Relaxed structures: Fd-3m SrPd2(111) on P-3m1 Ba5Nb4O15(0001)

1 cell of SrPd2(111) on 1 of Ba5Nb4O15(0001), with [1-10] along [11-20]; the film is strained by +4.5% and +4.5% in the plane and −3.7% along its normal. The learned potential PET-MAD placed the film on the substrate, for up to three pairs of terminations. DFT then relaxed up to 6 Å on each side of the interface, with the rest of the substrate held and the rest of the film rigid, and the same atoms of each slab alone.

The interface (10 Ba, 8 Nb, 30 O, 12 Pd and 6 Sr atoms), relaxed in r2SCAN+rVV10:
66
Lattice="5.789 0 0 -2.8945 5.0134 0 0 0 50.4" pbc="T T F"
Ba 0.001 3.347 7.556
O 1.411 0.825 7.811
O 4.366 0.81 7.815
O 2.9 3.378 7.816
Nb 0 0.001 8.63
Ba 2.894 1.672 9.871
O -0.001 1.716 10.124
O -1.408 4.158 10.123
O 1.41 4.155 10.126
Nb 0 3.344 11.17
Ba 0 0 12.401
O 2.894 0 12.401
O -1.447 2.507 12.401
O 1.447 2.507 12.401
Nb 2.894 1.671 13.639
O 1.469 0.848 14.663
O 4.32 0.848 14.663
O 2.894 3.317 14.663
Ba 0 3.342 14.858
Nb 0 0 16.135
O 0 1.647 16.962
O -1.469 4.19 16.962
O 1.468 4.19 16.962
Ba 2.894 1.671 17.44
Ba 0 3.342 19.116
O 1.426 0.823 19.593
O 4.363 0.823 19.593
O 2.894 3.367 19.593
Nb 0 0 20.421
Ba 2.894 1.671 21.698
O 0 1.696 21.892
O -1.426 4.165 21.892
O 1.426 4.165 21.892
Nb 0 3.342 22.916
Ba 0 0 24.154
O 2.894 0 24.154
O -1.447 2.507 24.154
O 1.447 2.507 24.154
Nb 2.899 1.669 25.34
O 1.462 0.848 26.444
O 4.316 0.852 26.436
O 2.889 3.323 26.444
Ba 0.002 3.341 26.559
Nb -2.888 5.01 27.84
O -0.003 1.642 28.718
O -1.473 4.189 28.724
O 1.468 4.201 28.718
Ba 2.897 1.671 28.985
Sr 0.005 3.34 30.51
Pd 1.481 0.847 32.208
Pd 4.332 0.848 32.209
Pd 2.908 3.32 32.209
Sr 0.016 3.344 33.857
Pd 0.015 0.001 34.358
Sr 2.911 1.672 34.849
Pd 0.017 1.675 36.524
Pd -1.433 4.181 36.524
Pd 1.465 4.175 36.528
Sr 2.913 1.667 38.203
Pd 0.015 3.343 38.669
Sr -2.878 5.012 39.197
Pd -1.412 2.516 40.812
Pd 1.444 2.517 40.811
Pd 0.016 4.994 40.815
Sr -2.876 5.011 42.615
Pd 2.911 1.679 42.868

The strained slab of Fd-3m SrPd2(111) alone (12 Pd and 6 Sr atoms), relaxed in r2SCAN+rVV10:
18
Lattice="5.789 0 0 -2.8945 5.0134 0 0 0 25.6" pbc="T T F"
Sr 0.009 3.353 6.672
Pd 1.478 0.84 8.215
Pd 4.351 0.842 8.212
Pd 2.916 3.331 8.216
Sr 0.023 3.341 9.968
Pd -2.873 5.013 10.373
Sr 2.916 1.67 10.878
Pd 0.021 1.674 12.565
Pd -1.429 4.18 12.565
Pd 1.47 4.174 12.569
Sr 2.917 1.666 14.244
Pd 0.02 3.342 14.71
Sr -2.874 5.011 15.238
Pd -1.407 2.515 16.852
Pd 1.449 2.516 16.852
Pd 0.021 4.993 16.856
Sr -2.872 5.01 18.656
Pd 2.916 1.678 18.909

The interface (10 Ba, 8 Nb, 30 O, 12 Pd and 6 Sr atoms), relaxed in r2SCAN+rVV10:
66
Lattice="5.789 0 0 -2.8945 5.0134 0 0 0 50.4" pbc="T T F"
Ba 0.001 3.347 7.62
O 1.411 0.825 7.876
O 4.366 0.81 7.879
O 2.9 3.378 7.88
Nb 0 0.001 8.694
Ba 2.894 1.672 9.936
O -0.001 1.716 10.189
O -1.408 4.158 10.187
O 1.41 4.155 10.19
Nb 0 3.344 11.234
Ba 0 0 12.466
O 2.894 0 12.466
O -1.447 2.507 12.466
O 1.447 2.507 12.466
Nb 2.894 1.671 13.704
O 1.469 0.848 14.727
O 4.32 0.848 14.727
O 2.894 3.317 14.727
Ba 0 3.342 14.922
Nb 0 0 16.199
O 0 1.647 17.026
O -1.469 4.19 17.026
O 1.468 4.19 17.026
Ba 2.894 1.671 17.504
Ba 0 3.342 19.18
O 1.426 0.823 19.658
O 4.363 0.823 19.658
O 2.894 3.367 19.658
Nb 0 0 20.485
Ba 2.894 1.671 21.762
O 0 1.696 21.957
O -1.426 4.165 21.957
O 1.426 4.165 21.957
Nb 0 3.342 22.98
Ba 0 0 24.218
O 2.894 0 24.218
O -1.447 2.507 24.218
O 1.447 2.507 24.218
Nb 2.898 1.669 25.395
O 1.461 0.85 26.517
O 4.317 0.852 26.508
O 2.889 3.324 26.518
Ba 0.003 3.341 26.636
Nb -2.886 5.009 27.851
O -0.005 1.648 28.791
O -1.463 4.186 28.786
O 1.463 4.199 28.786
Ba 2.904 1.672 29.087
Pd 0.039 0.017 30.684
Sr 0.016 3.346 30.674
Pd 1.548 0.885 32.642
Pd 4.33 0.884 32.649
Pd 2.938 3.295 32.642
Sr 0.043 3.364 34.181
Pd 2.93 1.694 34.83
Sr 0.041 0.023 35.245
Pd 2.937 0.025 36.97
Pd -1.412 2.532 36.966
Pd 1.484 2.534 36.966
Sr 0.038 0.023 38.647
Pd 0.038 3.369 39.147
Sr 2.93 1.696 39.556
Pd 0.038 1.675 41.304
Pd -1.432 4.215 41.307
Pd 1.501 4.216 41.304
Sr 2.928 1.701 42.841

The strained slab of Fd-3m SrPd2(111) alone (12 Pd and 6 Sr atoms), relaxed in r2SCAN+rVV10:
18
Lattice="5.789 0 0 -2.8945 5.0134 0 0 0 25.6" pbc="T T F"
Pd 0.056 0.016 6.65
Sr 0.042 3.349 6.9
Pd 1.527 0.873 8.705
Pd 4.367 0.87 8.707
Pd 2.944 3.329 8.707
Sr 0.05 3.366 10.338
Pd 2.943 1.693 10.881
Sr 0.053 0.022 11.327
Pd 2.952 0.022 13.041
Pd -1.397 2.529 13.037
Pd 1.499 2.531 13.037
Sr 0.053 0.02 14.718
Pd 0.053 3.365 15.217
Sr 2.945 1.693 15.627
Pd 0.053 1.672 17.375
Pd -1.417 4.212 17.378
Pd 1.516 4.213 17.375
Sr 2.943 1.698 18.912
